Relaxed structures from a DFT study of the etch step (*O)SiF3 + H2O(g) → *OH + SiF3(OH)(g) (H2O breaking the last Si-O back bond) on α-cristobalite SiO2(101) with 4.9 single silanols per nm²

They can include metastable forms, forms that only their symmetry keeps from distorting, and reference structures, such as a clean host or a free molecule. Many lattices were held, and may come from another functional. Learned potentials proposed many of the starting structures, and made any amorphous part.

A slab (3 F, 15 H, 64 O and 33 Si atoms), relaxed in r2SCAN+rVV10 with the first 40 atoms held:
115
Lattice="12.8567 0 0 -2.0524 12.6918 0 0 0 22.5" pbc="T T F"
H 7.08 2.814 6
H 3.353 5.987 6
H -0.375 9.16 6
H 8.755 12.333 6
H 1.73 0.184 6.474
H 10.859 3.357 6.474
H 7.132 6.53 6.474
H 3.405 9.703 6.474
O 5.86 1.102 7.332
O 2.133 4.275 7.332
O 11.262 7.448 7.332
O 7.535 10.621 7.332
Si 6.589 2.542 7.355
Si 2.862 5.715 7.355
Si -0.866 8.888 7.355
Si 8.264 12.061 7.355
Si 2.254 0.295 7.843
O 9.267 0.518 7.774
Si 11.383 3.467 7.843
O 5.539 3.691 7.774
Si 7.656 6.64 7.843
O 1.812 6.864 7.774
Si 3.929 9.813 7.843
O 10.941 10.037 7.774
O 0 2.816 7.898
O 9.129 5.989 7.898
O 5.402 9.162 7.898
O 1.675 12.335 7.898
Si 5.232 0.017 8.345
O 2.383 1.84 8.29
Si 1.505 3.19 8.345
O 11.512 5.013 8.29
Si 10.634 6.363 8.345
O 7.785 8.186 8.29
Si 6.907 9.536 8.345
O 4.058 11.358 8.29
O 7.806 2.577 8.414
O 4.078 5.75 8.414
O 0.351 8.923 8.414
O 9.481 12.096 8.414
Si 9.109 1.722 8.849
O 10.41 2.678 8.865
Si 5.378 4.892 8.852
O 6.68 5.849 8.865
Si 1.649 8.063 8.854
O 2.952 9.022 8.867
Si 10.777 11.237 8.85
O -0.772 12.188 8.868
O 5.241 0.638 9.836
O 1.543 3.834 9.822
O 10.677 7.018 9.816
O 6.902 10.173 9.832
O 5.199 4.299 10.345
O 1.454 7.482 10.349
O 10.539 10.663 10.341
O 8.942 1.153 10.352
O 0.149 2.123 11.23
O 9.209 5.346 11.195
Si 4.597 0.416 11.296
Si 0.887 3.565 11.265
Si 10.001 6.758 11.251
O 5.467 8.534 11.295
Si 6.272 9.936 11.298
O 1.759 11.692 11.317
O 3.591 1.629 11.64
O -0.165 4.745 11.598
O 8.981 7.959 11.588
O 5.277 11.156 11.675
Si 9.454 1.388 11.871
Si 5.695 4.526 11.872
Si 1.939 7.66 11.886
Si 11.066 10.831 11.862
O -0.323 10.177 11.998
O 10.916 0.76 12.122
O 7.168 3.91 12.113
O 3.413 7.048 12.103
O 9.573 2.955 12.24
O 5.815 6.095 12.22
Si 8.709 4.315 12.347
O 2.044 9.222 12.292
O -1.639 12.388 12.268
O 5.785 0.456 12.398
Si 12.472 1.095 12.373
O 2.044 3.616 12.395
O 11.158 6.755 12.381
Si 4.948 7.45 12.393
O 7.458 9.952 12.395
Si 1.195 10.592 12.363
Si -0.388 5.876 12.74
O 8.395 0.634 12.832
Si 3.37 2.771 12.774
O 4.653 3.753 12.839
O 0.892 6.861 12.83
Si 8.761 9.065 12.755
O 10.043 10.051 12.844
Si 5.078 12.333 12.758
O -0.151 1.784 13.832
O 8.93 5.021 13.802
O 1.347 11.281 13.829
O 5.099 8.05 13.888
H 9.833 4.974 14.15
H 0.753 1.735 14.179
O 3.015 2.107 14.213
O -0.752 5.159 14.158
H 5.996 8.183 14.223
O 8.425 8.326 14.163
O 4.875 11.691 14.239
H -0.379 4.284 14.32
H 8.704 7.406 14.259
H 3.628 1.472 14.602
H 1.366 10.699 14.596
F 5.15 0.392 15.567
Si 4.058 11.829 15.591
F 3.171 10.563 15.874
F 5.023 12.001 16.809

A slab (3 F, 15 H, 64 O and 33 Si atoms), relaxed in r2SCAN+rVV10 with the first 40 atoms held:
115
Lattice="12.8567 0 0 -2.0524 12.6918 0 0 0 22.5" pbc="T T F"
H 7.08 2.814 6
H 3.353 5.987 6
H -0.375 9.16 6
H 8.755 12.333 6
H 1.73 0.184 6.474
H 10.859 3.357 6.474
H 7.132 6.53 6.474
H 3.405 9.703 6.474
O 5.86 1.102 7.332
O 2.133 4.275 7.332
O 11.262 7.448 7.332
O 7.535 10.621 7.332
Si 6.589 2.542 7.355
Si 2.862 5.715 7.355
Si -0.866 8.888 7.355
Si 8.264 12.061 7.355
Si 2.254 0.295 7.843
O 9.267 0.518 7.774
Si 11.383 3.467 7.843
O 5.539 3.691 7.774
Si 7.656 6.64 7.843
O 1.812 6.864 7.774
Si 3.929 9.813 7.843
O 10.941 10.037 7.774
O 0 2.816 7.898
O 9.129 5.989 7.898
O 5.402 9.162 7.898
O 1.675 12.335 7.898
Si 5.232 0.017 8.345
O 2.383 1.84 8.29
Si 1.505 3.19 8.345
O 11.512 5.013 8.29
Si 10.634 6.363 8.345
O 7.785 8.186 8.29
Si 6.907 9.536 8.345
O 4.058 11.358 8.29
O 7.806 2.577 8.414
O 4.078 5.75 8.414
O 0.351 8.923 8.414
O 9.481 12.096 8.414
Si 9.111 1.724 8.844
Si 10.777 11.237 8.85
O 10.41 2.68 8.864
Si 5.378 4.892 8.855
O 6.68 5.849 8.865
Si 1.646 8.064 8.853
O 2.953 9.017 8.868
O -0.772 12.188 8.867
O 1.543 3.839 9.819
O 10.667 7.023 9.814
O 6.918 10.146 9.843
O 5.264 0.611 9.85
O 8.95 1.15 10.343
O 1.407 7.494 10.344
O 10.541 10.665 10.34
O 5.197 4.306 10.351
O 0.145 2.121 11.216
O 9.181 5.369 11.195
Si 4.615 0.372 11.307
Si 0.886 3.561 11.26
Si 9.989 6.771 11.25
O 5.464 8.527 11.327
Si 6.278 9.922 11.306
O 1.762 11.657 11.307
O 3.611 1.593 11.634
O -0.167 4.735 11.603
O 8.982 7.98 11.6
O 5.296 11.167 11.639
Si 9.458 1.408 11.858
Si 5.684 4.522 11.884
Si 1.914 7.647 11.874
Si 11.062 10.841 11.862
O 3.386 7.012 12.014
O -0.334 10.171 12.009
O 10.912 0.768 12.124
O 7.161 3.912 12.122
O 9.582 2.977 12.211
Si 8.702 4.326 12.344
O 5.789 6.087 12.256
O 2.028 9.2 12.317
O -1.632 12.399 12.261
Si 12.469 1.101 12.368
O 2.051 3.597 12.383
O 11.151 6.749 12.376
Si 4.898 7.432 12.391
O 7.438 9.939 12.434
Si 1.187 10.577 12.367
O 5.766 0.376 12.452
Si -0.401 5.866 12.741
O 8.376 0.68 12.807
Si 3.369 2.738 12.757
O 4.645 3.727 12.84
O 0.883 6.845 12.833
Si 8.767 9.074 12.78
O 10.029 10.084 12.846
Si 5.108 12.316 12.757
O -0.149 1.8 13.821
O 8.927 5.019 13.804
O 1.329 11.301 13.823
O 4.897 8.015 13.894
H 9.834 4.979 14.145
H 0.761 1.768 14.154
O 3.002 2.04 14.183
O -0.776 5.151 14.156
O 8.501 8.341 14.2
O 5.048 11.644 14.239
H -0.406 4.276 14.324
H 8.693 7.397 14.262
H 3.457 1.219 14.402
H 5.712 8.245 14.351
H 1.271 10.742 14.603
F 7.53 11.713 15.108
Si 6.047 11.334 15.444
F 6.01 9.805 15.804
F 5.608 12.126 16.723

A slab (3 F, 15 H, 64 O and 33 Si atoms), relaxed in r2SCAN+rVV10 with the first 40 atoms held:
115
Lattice="12.8567 0 0 -2.0524 12.6918 0 0 0 25" pbc="T T F"
H 7.08 2.814 6
H 3.353 5.987 6
H -0.375 9.16 6
H 8.755 12.333 6
H 1.73 0.184 6.474
H 10.859 3.357 6.474
H 7.132 6.53 6.474
H 3.405 9.703 6.474
O 5.86 1.102 7.332
O 2.133 4.275 7.332
O 11.262 7.448 7.332
O 7.535 10.621 7.332
Si 6.589 2.542 7.355
Si 2.862 5.715 7.355
Si -0.866 8.888 7.355
Si 8.264 12.061 7.355
Si 2.254 0.295 7.843
O 9.267 0.518 7.774
Si 11.383 3.467 7.843
O 5.539 3.691 7.774
Si 7.656 6.64 7.843
O 1.812 6.864 7.774
Si 3.929 9.813 7.843
O 10.941 10.037 7.774
O 0 2.816 7.898
O 9.129 5.989 7.898
O 5.402 9.162 7.898
O 1.675 12.335 7.898
Si 5.232 0.017 8.345
O 2.383 1.84 8.29
Si 1.505 3.19 8.345
O 11.512 5.013 8.29
Si 10.634 6.363 8.345
O 7.785 8.186 8.29
Si 6.907 9.536 8.345
O 4.058 11.358 8.29
O 7.806 2.577 8.414
O 4.078 5.75 8.414
O 0.351 8.923 8.414
O 9.481 12.096 8.414
Si 9.109 1.722 8.849
O 10.41 2.678 8.865
Si 5.379 4.892 8.852
O 6.68 5.849 8.864
Si 1.65 8.064 8.854
O 2.952 9.022 8.867
Si 10.777 11.237 8.85
O -0.772 12.188 8.868
O 5.241 0.638 9.836
O 1.541 3.833 9.823
O 10.674 7.017 9.816
O 6.899 10.174 9.832
O 5.2 4.299 10.345
O 1.453 7.481 10.348
O 10.54 10.662 10.34
O 8.943 1.152 10.352
O 0.145 2.124 11.233
O 9.207 5.344 11.196
Si 4.597 0.418 11.296
Si 0.885 3.565 11.267
Si 9.997 6.757 11.251
O 5.467 8.533 11.296
Si 6.271 9.936 11.299
O 1.761 11.693 11.318
O 3.59 1.63 11.638
O -0.166 4.746 11.602
O 8.977 7.958 11.588
O 5.273 11.155 11.678
Si 9.454 1.386 11.873
Si 5.694 4.526 11.872
Si 1.938 7.661 11.884
Si 11.066 10.83 11.861
O -0.322 10.176 11.998
O 10.914 0.756 12.124
O 7.167 3.908 12.115
O 3.411 7.046 12.102
O 9.572 2.952 12.242
O 5.814 6.095 12.22
Si 8.708 4.312 12.349
O 2.045 9.223 12.29
O -1.638 12.387 12.267
O 5.784 0.459 12.398
Si 12.471 1.093 12.375
O 2.041 3.614 12.397
O 11.155 6.756 12.381
Si 4.947 7.449 12.393
O 7.458 9.953 12.395
Si 1.195 10.593 12.362
Si -0.39 5.879 12.741
O 8.393 0.632 12.833
Si 3.37 2.771 12.774
O 4.652 3.753 12.838
O 0.89 6.865 12.829
Si 8.76 9.065 12.753
O 10.043 10.049 12.842
Si 5.075 12.333 12.759
O -0.152 1.776 13.836
O 8.928 5.018 13.804
O 1.348 11.281 13.829
O 5.094 8.048 13.889
H 0.751 1.727 14.182
O 3.017 2.106 14.213
H 9.831 4.97 14.153
O -0.754 5.169 14.161
H 5.989 8.184 14.225
O 8.425 8.328 14.163
O 4.867 11.694 14.241
H -0.364 4.304 14.338
H 8.706 7.41 14.262
H 3.637 1.48 14.606
H 1.341 10.702 14.597
F 5.144 0.391 15.58
Si 4.054 11.83 15.596
F 3.171 10.563 15.883
F 5.025 12.004 16.81

A slab (3 F, 17 H, 65 O and 33 Si atoms), relaxed in r2SCAN+rVV10 with the first 40 atoms held:
118
Lattice="12.8567 0 0 -2.0524 12.6918 0 0 0 25" pbc="T T F"
H 7.08 2.814 6
H 3.353 5.987 6
H -0.375 9.16 6
H 8.755 12.333 6
H 1.73 0.184 6.474
H 10.859 3.357 6.474
H 7.132 6.53 6.474
H 3.405 9.703 6.474
O 5.86 1.102 7.332
O 2.133 4.275 7.332
O 11.262 7.448 7.332
O 7.535 10.621 7.332
Si 6.589 2.542 7.355
Si 2.862 5.715 7.355
Si -0.866 8.888 7.355
Si 8.264 12.061 7.355
Si 2.254 0.295 7.843
O 9.267 0.518 7.774
Si 11.383 3.467 7.843
O 5.539 3.691 7.774
Si 7.656 6.64 7.843
O 1.812 6.864 7.774
Si 3.929 9.813 7.843
O 10.941 10.037 7.774
O 0 2.816 7.898
O 9.129 5.989 7.898
O 5.402 9.162 7.898
O 1.675 12.335 7.898
Si 5.232 0.017 8.345
O 2.383 1.84 8.29
Si 1.505 3.19 8.345
O 11.512 5.013 8.29
Si 10.634 6.363 8.345
O 7.785 8.186 8.29
Si 6.907 9.536 8.345
O 4.058 11.358 8.29
O 7.806 2.577 8.414
O 4.078 5.75 8.414
O 0.351 8.923 8.414
O 9.481 12.096 8.414
Si 9.11 1.722 8.847
Si 10.777 11.237 8.848
O 10.409 2.68 8.864
Si 5.379 4.892 8.852
O 6.679 5.851 8.866
Si 1.646 8.067 8.85
O 2.957 9.013 8.869
O -0.772 12.188 8.867
O 1.553 3.838 9.819
O 10.655 7.024 9.818
O 6.933 10.14 9.84
O 5.258 0.608 9.854
O 8.948 1.147 10.346
O 5.201 4.305 10.348
O 1.401 7.505 10.345
O 10.533 10.656 10.332
O 0.171 2.098 11.203
O 9.224 5.332 11.2
Si 4.645 0.341 11.325
Si 0.909 3.537 11.262
Si 10.011 6.745 11.266
Si 6.312 9.925 11.31
O 1.847 11.599 11.337
O 5.51 8.517 11.352
O -0.147 4.704 11.617
O 5.317 11.156 11.627
O 3.62 1.54 11.681
O 8.986 7.926 11.667
Si 11.102 10.821 11.838
Si 9.477 1.375 11.86
Si 5.706 4.497 11.876
Si 1.918 7.64 11.87
O -0.294 10.148 11.924
O 3.397 6.996 11.978
O 10.939 0.737 12.09
O 7.185 3.894 12.097
O 9.6 2.941 12.232
O -1.596 12.377 12.243
Si 12.495 1.071 12.348
Si 8.726 4.294 12.348
O 5.804 6.065 12.264
O 2.077 3.564 12.38
O 11.188 6.731 12.374
Si 4.91 7.4 12.356
O 2.064 9.176 12.36
O 7.492 9.955 12.414
Si 1.195 10.552 12.401
O 5.813 0.379 12.454
O 8.423 0.629 12.826
Si 3.394 2.713 12.777
O 4.676 3.698 12.832
Si -0.374 5.84 12.751
O 0.917 6.813 12.834
Si 8.803 9.08 12.79
O 10.083 10.062 12.836
Si 5.139 12.285 12.774
O -0.14 1.764 13.807
O 8.926 4.989 13.808
O 4.985 7.97 13.889
O 1.096 11.198 13.87
H 0.75 1.683 14.179
O 3.032 2.094 14.236
H 9.825 4.951 14.167
O -0.745 5.134 14.17
O 5.091 11.555 14.203
H -0.384 4.254 14.334
H 4.149 8.205 14.315
O 8.52 8.449 14.261
H 8.659 7.503 14.38
H 1.841 11.339 14.473
H 3.619 1.433 14.619
H 5.887 9.013 14.955
F 3.587 9.645 15.508
H 6.846 10.058 15.627
Si 4.454 10.999 15.574
F 3.104 11.945 15.584
O 5.951 9.698 15.665
F 5.043 11.534 16.94

A slab (3 F, 17 H, 65 O and 33 Si atoms), relaxed in r2SCAN+rVV10 with the first 40 atoms held:
118
Lattice="12.8567 0 0 -2.0524 12.6918 0 0 0 25" pbc="T T F"
H 7.08 2.814 6
H 3.353 5.987 6
H -0.375 9.16 6
H 8.755 12.333 6
H 1.73 0.184 6.474
H 10.859 3.357 6.474
H 7.132 6.53 6.474
H 3.405 9.703 6.474
O 5.86 1.102 7.332
O 2.133 4.275 7.332
O 11.262 7.448 7.332
O 7.535 10.621 7.332
Si 6.589 2.542 7.355
Si 2.862 5.715 7.355
Si -0.866 8.888 7.355
Si 8.264 12.061 7.355
Si 2.254 0.295 7.843
O 9.267 0.518 7.774
Si 11.383 3.467 7.843
O 5.539 3.691 7.774
Si 7.656 6.64 7.843
O 1.812 6.864 7.774
Si 3.929 9.813 7.843
O 10.941 10.037 7.774
O 0 2.816 7.898
O 9.129 5.989 7.898
O 5.402 9.162 7.898
O 1.675 12.335 7.898
Si 5.232 0.017 8.345
O 2.383 1.84 8.29
Si 1.505 3.19 8.345
O 11.512 5.013 8.29
Si 10.634 6.363 8.345
O 7.785 8.186 8.29
Si 6.907 9.536 8.345
O 4.058 11.358 8.29
O 7.806 2.577 8.414
O 4.078 5.75 8.414
O 0.351 8.923 8.414
O 9.481 12.096 8.414
Si 1.645 8.064 8.849
Si 9.107 1.721 8.854
O 10.409 2.677 8.864
Si 5.378 4.892 8.854
O 6.68 5.849 8.867
O 2.955 9.013 8.868
Si 10.783 11.239 8.852
O -0.773 12.196 8.865
O 5.268 0.647 9.83
O 1.543 3.84 9.818
O 10.647 7.017 9.821
O 6.913 10.148 9.839
O 1.391 7.481 10.332
O 8.93 1.159 10.358
O 5.187 4.312 10.35
O 10.608 10.668 10.354
O 0.106 2.141 11.202
O 9.206 5.336 11.219
O 1.814 11.632 11.245
Si 4.617 0.376 11.278
Si 0.876 3.565 11.254
Si 9.998 6.747 11.268
O 5.48 8.526 11.34
Si 6.275 9.937 11.306
O 3.572 1.565 11.611
O -0.16 4.753 11.596
O 5.283 11.161 11.641
O 8.976 7.94 11.653
Si 9.421 1.373 11.889
Si 5.665 4.5 11.887
Si 1.922 7.639 11.851
Si -1.742 10.877 11.88
O 3.391 6.981 11.966
O 10.892 0.754 12.122
O 7.147 3.904 12.117
O -0.275 10.255 12.115
O 9.541 2.939 12.274
O 5.765 6.061 12.296
O 2.079 9.193 12.266
O -1.634 12.439 12.272
O 5.766 0.419 12.415
Si 12.44 1.125 12.362
O 2.037 3.579 12.38
Si 8.686 4.305 12.367
O 11.169 6.756 12.382
Si 4.894 7.42 12.367
O 7.474 9.972 12.396
Si 1.28 10.593 12.378
Si 3.348 2.702 12.744
Si -0.383 5.873 12.748
O 8.374 0.602 12.845
O 4.627 3.691 12.829
O 0.902 6.854 12.834
Si 8.792 9.111 12.752
O 10.067 10.092 12.831
Si 5.056 12.286 12.794
O -0.19 1.843 13.81
O 8.882 5.027 13.818
O 4.992 8.095 13.836
O 1.502 11.264 13.845
H 0.711 1.786 14.162
O 2.981 2.004 14.169
H 9.779 4.989 14.181
O -0.746 5.148 14.159
O 8.526 8.463 14.235
H 2.394 11.189 14.215
O 4.749 11.613 14.231
H -0.418 4.249 14.293
H 8.564 7.499 14.302
H 3.397 1.158 14.372
H 4.874 7.552 14.621
H 5.426 11.045 14.639
H 7.292 9.385 15.112
O 6.648 9.927 15.622
F 5.435 7.812 16.628
Si 5.948 9.283 16.907
F 4.71 10.165 17.28
F 6.894 9.191 18.153

A slab (3 F, 17 H, 65 O and 33 Si atoms), relaxed in r2SCAN+rVV10 with the first 40 atoms held:
118
Lattice="12.8567 0 0 -2.0524 12.6918 0 0 0 25" pbc="T T F"
H 7.08 2.814 6
H 3.353 5.987 6
H -0.375 9.16 6
H 8.755 12.333 6
H 1.73 0.184 6.474
H 10.859 3.357 6.474
H 7.132 6.53 6.474
H 3.405 9.703 6.474
O 5.86 1.102 7.332
O 2.133 4.275 7.332
O 11.262 7.448 7.332
O 7.535 10.621 7.332
Si 6.589 2.542 7.355
Si 2.862 5.715 7.355
Si -0.866 8.888 7.355
Si 8.264 12.061 7.355
Si 2.254 0.295 7.843
O 9.267 0.518 7.774
Si 11.383 3.467 7.843
O 5.539 3.691 7.774
Si 7.656 6.64 7.843
O 1.812 6.864 7.774
Si 3.929 9.813 7.843
O 10.941 10.037 7.774
O 0 2.816 7.898
O 9.129 5.989 7.898
O 5.402 9.162 7.898
O 1.675 12.335 7.898
Si 5.232 0.017 8.345
O 2.383 1.84 8.29
Si 1.505 3.19 8.345
O 11.512 5.013 8.29
Si 10.634 6.363 8.345
O 7.785 8.186 8.29
Si 6.907 9.536 8.345
O 4.058 11.358 8.29
O 7.806 2.577 8.414
O 4.078 5.75 8.414
O 0.351 8.923 8.414
O 9.481 12.096 8.414
Si 1.643 8.062 8.849
Si 10.78 11.238 8.847
Si 9.109 1.723 8.85
O 10.41 2.677 8.865
Si 5.378 4.893 8.858
O 6.681 5.849 8.864
O 2.953 9.015 8.87
O -0.771 12.191 8.868
O 5.251 0.64 9.835
O 1.55 3.841 9.817
O 10.692 7.02 9.812
O 6.903 10.132 9.856
O 1.375 7.469 10.323
O 10.561 10.661 10.338
O 8.95 1.158 10.358
O 5.204 4.32 10.359
O 0.177 2.106 11.212
O 9.238 5.328 11.183
Si 10.031 6.738 11.247
Si 4.629 0.392 11.301
Si 0.905 3.552 11.261
Si 6.317 9.893 11.344
O 1.836 11.646 11.315
O 5.512 8.502 11.399
O -0.159 4.713 11.612
O 9.007 7.935 11.594
O 3.596 1.575 11.663
O 5.334 11.123 11.735
Si 1.942 7.602 11.833
Si -1.733 10.832 11.846
Si 9.483 1.391 11.872
Si 5.699 4.522 11.893
O 3.408 6.945 11.889
O -0.268 10.174 11.971
O 10.944 0.756 12.108
O 7.183 3.914 12.105
O 9.59 2.953 12.259
Si 8.723 4.314 12.344
O 5.795 6.074 12.314
O 2.085 9.158 12.258
Si 1.261 10.54 12.348
O -1.595 12.386 12.26
O 5.83 0.448 12.39
Si 12.503 1.086 12.362
O 2.069 3.596 12.382
O 11.187 6.739 12.376
Si 4.869 7.404 12.424
O 7.522 9.919 12.433
Si -0.368 5.852 12.747
O 8.438 0.627 12.843
Si 3.381 2.738 12.779
O 4.678 3.697 12.841
O 0.925 6.82 12.824
Si 8.849 9.047 12.756
O 10.11 10.05 12.834
Si 5.118 12.333 12.77
O -0.125 1.779 13.819
O 8.938 5.047 13.788
O 1.43 11.203 13.824
O 4.7 7.95 13.912
H 9.838 4.996 14.147
H 0.779 1.737 14.166
O 2.997 2.097 14.221
O -0.747 5.15 14.167
H 8.691 7.341 14.198
O 8.667 8.309 14.2
O 4.916 11.729 14.277
H -0.364 4.284 14.351
H 5.348 8.482 14.439
H 3.619 1.49 14.64
H 1.447 10.608 14.58
H 6.416 10.27 14.88
H 7.241 9.019 15.193
O 6.371 9.429 15.349
F 5.144 0.472 15.493
Si 4.074 11.933 15.615
F 3.216 10.668 15.965
F 5.03 12.219 16.817

A slab (3 F, 17 H, 65 O and 33 Si atoms), relaxed in r2SCAN+rVV10 with the first 40 atoms held:
118
Lattice="12.8567 0 0 -2.0524 12.6918 0 0 0 25" pbc="T T F"
H 7.08 2.814 6
H 3.353 5.987 6
H -0.375 9.16 6
H 8.755 12.333 6
H 1.73 0.184 6.474
H 10.859 3.357 6.474
H 7.132 6.53 6.474
H 3.405 9.703 6.474
O 5.86 1.102 7.332
O 2.133 4.275 7.332
O 11.262 7.448 7.332
O 7.535 10.621 7.332
Si 6.589 2.542 7.355
Si 2.862 5.715 7.355
Si -0.866 8.888 7.355
Si 8.264 12.061 7.355
Si 2.254 0.295 7.843
O 9.267 0.518 7.774
Si 11.383 3.467 7.843
O 5.539 3.691 7.774
Si 7.656 6.64 7.843
O 1.812 6.864 7.774
Si 3.929 9.813 7.843
O 10.941 10.037 7.774
O 0 2.816 7.898
O 9.129 5.989 7.898
O 5.402 9.162 7.898
O 1.675 12.335 7.898
Si 5.232 0.017 8.345
O 2.383 1.84 8.29
Si 1.505 3.19 8.345
O 11.512 5.013 8.29
Si 10.634 6.363 8.345
O 7.785 8.186 8.29
Si 6.907 9.536 8.345
O 4.058 11.358 8.29
O 7.806 2.577 8.414
O 4.078 5.75 8.414
O 0.351 8.923 8.414
O 9.481 12.096 8.414
Si 9.108 1.722 8.849
Si 10.774 11.238 8.85
O 10.41 2.676 8.863
Si 5.38 4.894 8.854
O 6.681 5.85 8.864
Si 1.649 8.064 8.852
O 2.952 9.021 8.869
O -0.77 12.184 8.869
O 5.254 0.614 9.844
O 1.553 3.814 9.835
O 10.679 7.022 9.813
O 6.914 10.163 9.831
O 8.928 1.155 10.348
O 1.444 7.478 10.344
O 10.51 10.678 10.34
O 5.201 4.335 10.36
O 0.163 2.087 11.232
O 9.225 5.332 11.185
Si 10.007 6.748 11.248
Si 4.627 0.406 11.311
Si 0.905 3.527 11.281
O 5.458 8.55 11.31
Si 6.275 9.951 11.295
O 1.757 11.697 11.367
O 3.623 1.633 11.621
O -0.142 4.708 11.625
O 8.981 7.941 11.594
O 5.295 11.186 11.632
Si 9.447 1.38 11.867
Si 5.706 4.554 11.886
Si 1.926 7.648 11.88
O -0.337 10.158 11.934
Si 11.048 10.815 11.858
O 10.91 0.733 12.076
O 7.176 3.934 12.112
O 3.405 7.044 12.091
O 9.581 2.946 12.239
Si 8.725 4.31 12.348
O 5.811 6.12 12.274
O 2.035 9.21 12.295
O -1.638 12.364 12.306
O 5.794 0.439 12.428
Si 12.455 1.069 12.368
O 2.05 3.545 12.429
O 11.173 6.738 12.369
Si 4.929 7.468 12.397
O 7.458 9.943 12.395
Si 1.162 10.563 12.354
Si -0.385 5.853 12.748
O 8.4 0.635 12.834
Si 3.415 2.75 12.778
O 4.663 3.771 12.847
O 0.896 6.841 12.83
Si 8.752 9.047 12.759
O 10.042 10.025 12.844
Si 5.099 12.311 12.784
O -0.219 1.777 13.827
O 8.946 5.029 13.794
O 5.023 8.108 13.899
O 1.252 11.035 13.913
O 3.158 2.014 14.21
H 9.836 4.957 14.17
O -0.758 5.154 14.169
O 8.402 8.31 14.163
O 4.91 11.575 14.195
H 1.183 11.96 14.175
H 0.63 1.656 14.267
H -0.398 4.276 14.341
H 8.699 7.398 14.276
H 5.916 8.232 14.251
H 3.903 1.838 14.796
H 2.517 10.292 14.913
H 3.855 9.471 14.969
O 3.322 10.128 15.453
Si 4.28 11.91 15.665
F 2.756 12.44 15.736
F 6.974 0.685 15.876
F 4.942 11.197 16.909

A slab (3 F, 17 H, 65 O and 33 Si atoms), relaxed in r2SCAN+rVV10 with the first 40 atoms held:
118
Lattice="12.8567 0 0 -2.0524 12.6918 0 0 0 25" pbc="T T F"
H 7.08 2.814 6
H 3.353 5.987 6
H -0.375 9.16 6
H 8.755 12.333 6
H 1.73 0.184 6.474
H 10.859 3.357 6.474
H 7.132 6.53 6.474
H 3.405 9.703 6.474
O 5.86 1.102 7.332
O 2.133 4.275 7.332
O 11.262 7.448 7.332
O 7.535 10.621 7.332
Si 6.589 2.542 7.355
Si 2.862 5.715 7.355
Si -0.866 8.888 7.355
Si 8.264 12.061 7.355
Si 2.254 0.295 7.843
O 9.267 0.518 7.774
Si 11.383 3.467 7.843
O 5.539 3.691 7.774
Si 7.656 6.64 7.843
O 1.812 6.864 7.774
Si 3.929 9.813 7.843
O 10.941 10.037 7.774
O 0 2.816 7.898
O 9.129 5.989 7.898
O 5.402 9.162 7.898
O 1.675 12.335 7.898
Si 5.232 0.017 8.345
O 2.383 1.84 8.29
Si 1.505 3.19 8.345
O 11.512 5.013 8.29
Si 10.634 6.363 8.345
O 7.785 8.186 8.29
Si 6.907 9.536 8.345
O 4.058 11.358 8.29
O 7.806 2.577 8.414
O 4.078 5.75 8.414
O 0.351 8.923 8.414
O 9.481 12.096 8.414
Si 9.108 1.722 8.849
Si 10.779 11.24 8.848
O 10.411 2.676 8.865
Si 5.379 4.893 8.856
O 6.682 5.849 8.865
Si 1.644 8.063 8.853
O 2.954 9.014 8.868
O -0.771 12.191 8.868
O 5.269 0.64 9.832
O 1.556 3.815 9.833
O 10.678 7.021 9.814
O 6.91 10.13 9.852
O 1.378 7.486 10.335
O 10.549 10.681 10.344
O 8.933 1.156 10.351
O 5.206 4.32 10.358
O 0.146 2.092 11.216
O 9.241 5.32 11.189
Si 4.631 0.37 11.284
Si 0.905 3.522 11.275
Si 10.027 6.735 11.254
Si 6.305 9.901 11.333
O 1.826 11.63 11.279
O 5.506 8.503 11.391
O 3.593 1.56 11.627
O -0.137 4.701 11.629
O 9.001 7.924 11.623
O 5.32 11.136 11.683
Si 9.453 1.374 11.87
Si 5.7 4.525 11.89
O 3.402 6.961 11.907
Si 1.937 7.623 11.85
Si -1.747 10.835 11.853
O -0.28 10.187 11.965
O 10.913 0.724 12.09
O 7.181 3.916 12.112
O 9.584 2.937 12.256
Si 8.725 4.303 12.347
O 5.787 6.074 12.314
O 2.075 9.175 12.285
O -1.609 12.387 12.3
O 5.802 0.424 12.4
Si 12.46 1.076 12.362
O 2.051 3.512 12.421
O 11.193 6.731 12.371
Si 4.87 7.413 12.424
O 7.506 9.926 12.424
Si 1.247 10.552 12.353
O 8.402 0.625 12.839
Si 3.406 2.7 12.765
O 4.676 3.69 12.832
Si -0.363 5.849 12.751
O 0.924 6.821 12.831
Si 8.825 9.059 12.762
O 10.095 10.051 12.837
Si 5.099 12.305 12.77
O -0.213 1.786 13.821
O 8.944 5.028 13.796
O 4.718 7.956 13.914
O 1.409 11.145 13.856
H 1.044 12.016 14.046
H 9.852 4.998 14.137
H 0.662 1.711 14.224
O 3.127 1.985 14.207
O -0.749 5.144 14.17
H 8.664 7.374 14.221
O 8.619 8.341 14.217
O 4.905 11.652 14.234
H -0.412 4.252 14.318
H 5.357 8.45 14.478
H 3.88 1.738 14.756
H 7.245 9 15.264
O 6.353 9.258 15.567
Si 4.193 11.677 15.649
F 5.123 0.105 15.674
F 3.537 10.31 16.023
H 6.261 8.899 16.455
F 5.202 12.056 16.788
